Relaxed structures: Ti3SiC2 on BeTe(110)

The contact is strained to fit the semiconductor's face, in one or more orientations, and the learned potential PET-MAD chose the terminations. DFT then relaxed each cell, with the semiconductor's middle held.

A periodic cell with two interfaces (Be58C66Si22Te62Ti99), relaxed in r2SCAN:
307
Lattice="8.0047 0 0 0 11.3204 0 2.6306 1.9515 55.3082" pbc="T T T"
Be 2.001 2.83 0
Be 6.003 2.83 0
Te 0 4.245 0
Te 4.002 4.245 0
Be 2.001 8.49 0
Be 6.003 8.49 0
Te 0 9.905 0
Te 4.002 9.905 0
Te 2.001 1.415 2.001
Te 6.004 1.415 2.001
Be 4.002 5.66 2.001
Be 8.005 5.66 2.001
Te 2.001 7.075 2.001
Te 6.004 7.075 2.001
Be 4.002 11.32 2.001
Be 8.005 11.32 2.001
Be 2.001 2.83 4.002
Be 6.003 2.83 4.002
Te 4.002 4.245 4.002
Te 8.005 4.245 4.002
Be 2.001 8.49 4.002
Be 6.003 8.49 4.002
Te 4.002 9.905 4.002
Te 8.005 9.905 4.002
Te 2.001 1.415 6.003
Te 6.003 1.415 6.003
Be 4.002 5.66 6.003
Be 8.005 5.66 6.003
Te 2.001 7.075 6.003
Te 6.003 7.075 6.003
Be 4.002 11.32 6.003
Be 8.005 11.32 6.003
Te 7.989 4.187 7.946
Be 2.003 2.802 8.021
Te 4.017 4.208 7.997
Be 2.003 8.538 7.972
Be 6.001 8.513 8.004
Te 4.01 9.939 8.029
Te 7.994 9.935 8.021
Be 6 2.766 8.06
Be 8.005 5.628 9.874
Be 4.001 5.703 9.925
Te 1.987 7.019 9.852
Te 6.026 7.077 9.979
Te 1.997 1.384 10.056
Be 3.998 11.302 10.093
Be 8.014 11.293 10.086
Te 6.003 1.404 10.18
Be 2.005 8.296 11.843
Be 1.91 2.979 11.882
Be 6.024 3.17 11.944
Te 8.041 4.45 11.913
Te 3.887 4.389 11.954
Be 6.057 8.396 12.048
Te 3.947 9.685 12.022
Te 8.169 9.788 12.053
Te 1.983 2.012 14.219
Be 3.723 5.418 14.207
Te 5.875 6.807 14.153
Te 1.87 7.247 14.181
Te 6.055 2.992 14.422
Be 3.446 10.142 14.405
Be 1.046 10.66 14.389
Te 6.074 10.931 14.475
Ti 3.361 3.63 16.393
Ti 1.219 5.736 16.443
Ti 4.049 6.769 16.417
Ti 1.94 8.904 16.448
Ti 8.382 2.63 16.45
Ti 6.246 4.718 16.466
Ti 6.962 7.803 16.48
Ti 2.59 11.811 16.455
Ti 5.564 1.526 16.575
Ti 4.794 9.882 16.597
Ti 7.688 10.863 16.614
C 0.911 0.937 17.534
C 3.808 1.932 17.491
C 1.635 3.987 17.453
C 4.543 5.045 17.487
C 7.477 6.088 17.476
C 2.355 7.097 17.511
C 5.281 8.116 17.537
C 8.198 9.142 17.53
C 6.717 2.99 17.578
C 3.082 10.188 17.621
C 6 11.183 17.699
Ti 2.118 2.295 18.807
Ti 5.025 3.329 18.828
Ti 7.95 4.354 18.81
Ti 2.855 5.371 18.808
Ti 5.754 6.407 18.827
Ti 8.681 7.436 18.821
Ti 7.222 1.282 18.891
Ti 3.571 8.457 18.852
Ti 6.489 9.481 18.9
Ti 1.398 10.527 18.887
Ti 4.285 11.557 18.892
C 5.514 1.621 20.145
C 8.433 2.648 20.11
C 3.332 3.671 20.089
C 6.247 4.701 20.091
C 1.153 5.719 20.084
C 4.062 6.745 20.096
C 6.976 7.769 20.118
C 1.875 8.804 20.124
C 2.601 11.908 20.137
C 4.787 9.835 20.155
C 7.704 10.872 20.159
Ti 8.906 0.939 21.233
Ti 3.802 1.972 21.213
Ti 6.724 3.004 21.211
Ti 1.629 4.017 21.188
Ti 4.536 5.037 21.191
Ti 7.451 6.057 21.193
Ti 2.355 7.083 21.198
Ti 5.26 8.107 21.22
Ti 8.177 9.141 21.232
Ti 3.077 10.179 21.236
Ti 5.99 11.218 21.249
Si 7.186 1.292 23.246
Si 2.082 2.33 23.242
Si 4.989 3.35 23.239
Si 7.917 4.354 23.238
Si 2.817 5.356 23.234
Si 5.728 6.369 23.236
Si 8.629 7.397 23.24
Si 3.52 8.423 23.244
Si 6.44 9.46 23.249
Si 1.348 10.518 23.246
Si 4.242 11.554 23.249
Ti 8.906 0.926 25.261
Ti 3.809 1.956 25.263
Ti 6.722 2.988 25.266
Ti 1.627 4.012 25.273
Ti 4.536 5.038 25.273
Ti 7.447 6.064 25.273
Ti 2.353 7.09 25.271
Ti 5.264 8.117 25.265
Ti 8.177 9.149 25.261
Ti 3.081 10.179 25.259
Ti 5.994 11.214 25.255
C 5.518 1.606 26.359
C 8.427 2.634 26.367
C 3.334 3.664 26.371
C 6.244 4.692 26.372
C 9.154 5.72 26.372
C 4.06 6.749 26.37
C 6.971 7.777 26.366
C 1.878 8.805 26.364
C 4.79 9.836 26.358
C 7.701 10.867 26.356
C 2.608 11.896 26.359
Ti 7.215 1.258 27.643
Ti 2.12 2.287 27.646
Ti 5.031 3.316 27.647
Ti 8.669 7.434 27.65
Ti 3.576 8.463 27.646
Ti 6.487 9.491 27.643
Ti 1.393 10.52 27.641
Ti 4.304 11.549 27.64
Ti 7.941 4.346 27.651
Ti 2.847 5.374 27.653
Ti 5.758 6.404 27.652
C 3.818 1.94 28.924
C 6.728 2.97 28.926
C 1.634 3.999 28.931
C 4.544 5.028 28.933
C 7.455 6.058 28.935
C 2.361 7.087 28.934
C 5.272 8.118 28.929
C 8.184 9.147 28.926
C 3.091 10.176 28.924
C 6.002 11.204 28.923
C 8.911 12.233 28.926
Ti 5.525 1.595 30.022
Ti 8.434 2.622 30.027
Ti 3.341 3.65 30.027
Ti 6.251 4.68 30.031
Ti 9.16 5.711 30.034
Ti 4.069 6.742 30.032
Ti 6.98 7.773 30.03
Ti 1.886 8.804 30.026
Ti 4.798 9.832 30.025
Ti 7.709 10.859 30.024
Ti 2.615 11.887 30.024
Si 2.889 5.364 32.05
Si 5.799 6.404 32.05
Si 8.711 7.452 32.049
Si 3.623 8.482 32.045
Si 9.438 10.529 32.05
Si 7.248 1.278 32.054
Si 2.163 2.289 32.053
Si 5.073 3.299 32.052
Si 7.977 4.331 32.053
Si 6.539 9.502 32.05
Si 4.339 11.567 32.051
Ti 5.527 1.599 34.088
Ti 8.435 2.62 34.086
Ti 3.342 3.647 34.083
Ti 6.253 4.675 34.08
Ti 9.161 5.706 34.074
Ti 4.066 6.738 34.069
Ti 6.981 7.771 34.065
Ti 1.888 8.806 34.075
Ti 4.797 9.834 34.073
Ti 7.712 10.862 34.084
Ti 2.616 11.889 34.082
C 3.817 1.937 35.183
C 6.73 2.968 35.187
C 9.639 3.994 35.182
C 4.545 5.024 35.172
C 7.456 6.051 35.17
C 2.362 7.084 35.164
C 5.271 8.115 35.16
C 8.185 9.147 35.17
C 3.089 10.177 35.174
C 6.003 11.207 35.175
C 8.911 12.234 35.186
Ti 2.117 2.282 36.446
Ti 2.851 5.366 36.438
Ti 5.754 6.394 36.417
Ti 8.665 7.428 36.411
Ti 3.577 8.47 36.434
Ti 6.481 9.498 36.434
Ti 4.303 11.544 36.447
Ti 5.035 3.309 36.457
Ti 7.937 4.331 36.458
Ti 9.402 10.533 36.454
Ti 7.215 12.579 36.463
C 9.154 5.705 37.748
C 4.065 6.752 37.746
C 6.962 7.773 37.702
C 4.794 9.842 37.719
C 5.525 1.598 37.767
C 8.438 2.659 37.793
C 3.347 3.645 37.76
C 6.234 4.669 37.786
C 1.891 8.81 37.779
C 7.694 10.884 37.757
C 2.596 11.885 37.763
Ti 5.252 8.098 38.743
Ti 3.798 1.93 38.791
Ti 9.66 3.988 38.817
Ti 4.562 5.063 38.808
Ti 7.412 6.101 38.762
Ti 2.321 7.042 38.758
Ti 8.179 9.141 38.759
Ti 3.112 10.205 38.833
Ti 5.993 11.218 38.832
Ti 6.682 2.928 38.877
Ti 8.905 12.273 38.851
Te 8.587 7.306 40.861
Te 9.068 10.554 40.907
Be 6.776 1.517 41.033
Be 6.112 6.905 40.971
Te 4.898 9.519 41.03
Be 2.387 1.824 41.069
Te 4.585 3.405 41.06
Te 8.465 3.384 41.284
Te 2.623 6.086 43.316
Te 6.433 6.091 43.301
Be 4.684 10.528 43.324
Te 6.662 11.942 43.329
Be 8.56 4.814 43.403
Be 8.766 10.705 43.386
Te 2.766 12.07 43.374
Be 4.507 4.679 43.465
Be 2.627 7.531 45.246
Be 6.59 7.629 45.229
Te 4.6 9.025 45.244
Te 8.65 9.007 45.163
Be 2.648 2.011 45.42
Be 6.646 1.963 45.375
Te 4.652 3.335 45.423
Te 8.618 3.372 45.359
Be 4.643 4.829 47.341
Be 8.632 4.812 47.326
Te 2.631 6.219 47.317
Te 6.64 6.243 47.281
Be 4.623 10.42 47.284
Be 8.631 10.387 47.255
Te 2.614 11.825 47.322
Te 6.64 11.813 47.312
Be 2.631 1.951 49.305
Be 6.633 1.951 49.305
Te 4.632 3.366 49.305
Te 8.634 3.366 49.305
Be 2.631 7.612 49.305
Be 6.633 7.612 49.305
Te 4.632 9.027 49.305
Te 8.634 9.027 49.305
Be 4.632 4.782 51.306
Be 8.634 4.782 51.306
Te 2.631 6.197 51.306
Te 6.633 6.197 51.306
Be 4.632 10.442 51.306
Be 8.634 10.442 51.306
Te 2.631 11.857 51.306
Te 6.633 11.857 51.306
Be 2.631 1.951 53.307
Be 6.633 1.951 53.307
Te 4.632 3.366 53.307
Te 8.634 3.366 53.307
Be 2.631 7.612 53.307
Be 6.633 7.612 53.307
Te 4.632 9.027 53.307
Te 8.634 9.027 53.307

A periodic cell with two interfaces (Be34C48Si16Te39Ti72), relaxed in r2SCAN:
209
Lattice="0 5.6602 0 -12.0071 0 0 0.1701 -2.0053 50.4403" pbc="T T T"
Be -10.006 2.83 0
Be -6.003 2.83 0
Be -2.001 2.83 0
Te -8.005 4.245 0
Te -4.002 4.245 0
Te 0 4.245 0
Be -8.005 0 2.001
Be -4.002 0 2.001
Be 0 0 2.001
Te -10.006 1.415 2.001
Te -6.003 1.415 2.001
Te -2.001 1.415 2.001
Be -10.006 2.83 4.002
Be -6.003 2.83 4.002
Be -2.001 2.83 4.002
Te -8.005 4.245 4.002
Te -4.002 4.245 4.002
Te 0 4.245 4.002
Be -8.005 0 6.003
Be -4.002 0 6.003
Be 0 0 6.003
Te -10.006 1.415 6.003
Te -6.003 1.415 6.003
Te -2.001 1.415 6.003
Be -10.003 2.812 8.043
Be -6.01 2.812 8.044
Be -2.004 2.832 8.018
Te -8.006 4.235 7.989
Te -4.009 4.236 7.985
Te 0.002 4.234 7.983
Be -8.008 0.134 9.834
Be -3.995 0.163 9.799
Be -0.012 0.163 9.793
Te -10.009 1.469 10.1
Te -6.008 1.471 10.102
Te -2.003 1.5 10.065
Te -8.02 4.318 11.992
Te -3.887 4.525 11.998
Te -0.115 4.541 11.998
Ti -1.965 0.03 14.056
Ti -10.975 0.098 14.132
Ti -4.959 0.104 14.144
Ti -3.486 2.941 14.136
Ti -0.443 2.94 14.133
Ti -9.454 2.992 14.094
Ti -6.476 3.004 14.087
Ti -7.965 0.109 14.209
C -3.458 1.049 15.094
C -0.469 1.046 15.09
C -9.469 1.121 15.087
C -6.464 1.133 15.084
C -10.961 3.906 15.145
C -1.964 3.883 15.109
C -7.966 3.901 15.187
C -4.972 3.907 15.153
Ti -10.972 2.015 16.428
Ti -7.967 2.045 16.433
Ti -4.963 2.02 16.431
Ti -1.963 1.984 16.418
Ti -3.46 4.841 16.431
Ti -0.466 4.84 16.427
Ti -9.471 4.839 16.454
Ti -6.463 4.839 16.456
C -10.97 0.122 17.697
C -7.967 0.127 17.708
C -4.965 0.123 17.699
C -1.963 0.112 17.691
C -9.472 2.949 17.702
C -6.463 2.95 17.703
C -3.461 2.942 17.691
C -0.465 2.941 17.689
Ti -9.472 1.077 18.77
Ti -6.463 1.078 18.77
Ti -3.461 1.072 18.765
Ti -0.466 1.071 18.764
Ti -10.976 3.902 18.772
Ti -7.968 3.904 18.782
Ti -4.958 3.903 18.774
Ti -1.963 3.897 18.765
Si -9.476 -0.796 20.806
Si -6.461 -0.796 20.807
Si -3.457 -0.799 20.805
Si -0.469 -0.798 20.805
Si -10.979 2.024 20.807
Si -7.968 2.034 20.807
Si -4.956 2.025 20.807
Si -1.962 2.027 20.805
Ti -9.47 1.063 22.819
Ti -6.466 1.063 22.819
Ti -3.463 1.062 22.824
Ti -0.465 1.062 22.825
Ti -10.971 3.894 22.821
Ti -7.968 3.895 22.819
Ti -4.964 3.894 22.82
Ti -1.964 3.894 22.825
C -10.97 0.11 23.905
C -7.968 0.111 23.902
C -4.965 0.11 23.905
C -1.964 0.109 23.909
C -9.469 2.94 23.901
C -6.466 2.94 23.901
C -3.464 2.94 23.906
C -0.463 2.94 23.907
Ti -9.469 -0.827 25.177
Ti -6.466 -0.827 25.177
Ti -3.465 -0.826 25.182
Ti -0.463 -0.827 25.182
Ti -10.969 2.002 25.179
Ti -7.967 2.002 25.175
Ti -4.966 2.002 25.178
Ti -1.964 2.003 25.183
C -9.467 1.066 26.451
C -6.468 1.066 26.451
C -3.466 1.065 26.457
C -0.462 1.065 26.458
C -10.968 3.896 26.455
C -7.967 3.896 26.45
C -4.968 3.896 26.454
C -1.964 3.895 26.459
Ti -10.965 0.111 27.538
Ti -7.967 0.112 27.532
Ti -4.97 0.111 27.538
Ti -1.964 0.115 27.541
Ti -9.466 2.941 27.533
Ti -6.469 2.941 27.534
Ti -3.469 2.942 27.537
Ti -0.46 2.942 27.54
Si -3.475 -0.859 29.549
Si -0.457 -0.856 29.548
Si -1.968 1.992 29.549
Si -9.449 -0.854 29.556
Si -6.486 -0.858 29.556
Si -10.94 1.969 29.553
Si -7.968 1.975 29.557
Si -4.989 1.97 29.554
Ti -10.956 0.1 31.586
Ti -7.967 0.101 31.609
Ti -4.979 0.098 31.589
Ti -1.965 0.103 31.567
Ti -9.456 2.934 31.601
Ti -6.478 2.931 31.601
Ti -3.476 2.932 31.573
Ti -0.452 2.932 31.57
C -3.472 1.053 32.637
C -0.456 1.055 32.634
C -1.964 3.885 32.631
C -9.466 1.06 32.679
C -6.468 1.056 32.679
C -10.959 3.889 32.659
C -7.967 3.891 32.691
C -4.976 3.888 32.663
Ti -3.461 -0.85 33.906
Ti -0.467 -0.845 33.898
Ti -10.969 1.989 33.921
Ti -4.964 1.987 33.925
Ti -1.964 2.002 33.888
Ti -9.468 -0.818 33.951
Ti -6.467 -0.828 33.951
Ti -7.969 1.986 33.953
C -1.963 0.06 35.125
C -6.452 2.922 35.248
C -3.447 2.932 35.18
C -0.481 2.934 35.179
C -10.968 0.102 35.277
C -7.97 0.134 35.299
C -4.958 0.086 35.295
C -9.484 2.931 35.259
Ti -3.387 1.031 36.185
Ti -0.525 1.024 36.176
Ti -11.034 3.868 36.219
Ti -7.962 3.881 36.232
Ti -4.909 3.851 36.234
Ti -9.477 1.117 36.31
Ti -6.466 1.095 36.292
Ti -1.962 3.908 36.278
Be -1.904 0.734 38.385
Te -7.867 2.271 38.403
Te -11.856 2.393 38.424
Te -3.824 2.484 38.438
Te -9.847 -0.547 40.328
Te -5.88 -0.539 40.336
Te -1.858 -0.547 40.454
Be -7.861 3.746 40.566
Be -11.804 3.76 40.582
Be -3.918 3.777 40.61
Be -9.839 0.786 42.394
Be -5.868 0.79 42.398
Te -11.841 2.232 42.448
Te -7.854 2.221 42.444
Be -1.845 0.86 42.472
Te -3.862 2.229 42.454
Te -9.836 -0.59 44.437
Te -5.833 -0.59 44.437
Te -1.831 -0.59 44.437
Be -11.837 3.655 44.437
Be -7.835 3.655 44.437
Be -3.832 3.655 44.437
Be -9.836 0.825 46.438
Be -5.833 0.825 46.438
Be -1.831 0.825 46.438
Te -11.837 2.24 46.438
Te -7.835 2.24 46.438
Te -3.832 2.24 46.438
Te -9.836 -0.59 48.439
Te -5.833 -0.59 48.439
Te -1.831 -0.59 48.439
Be -11.837 3.655 48.439
Be -7.835 3.655 48.439
Be -3.832 3.655 48.439
